Relaxed crystal structures

Sc4C3 (I-43d), relaxed in r2SCANh:
{"group": "I-43d", "cell": {"a": 7.199}, "sites": [["Sc", "16c", 0.0488, 0.0488, 0.0488], ["C", "12a", 0.375, 0, 0.25]]}
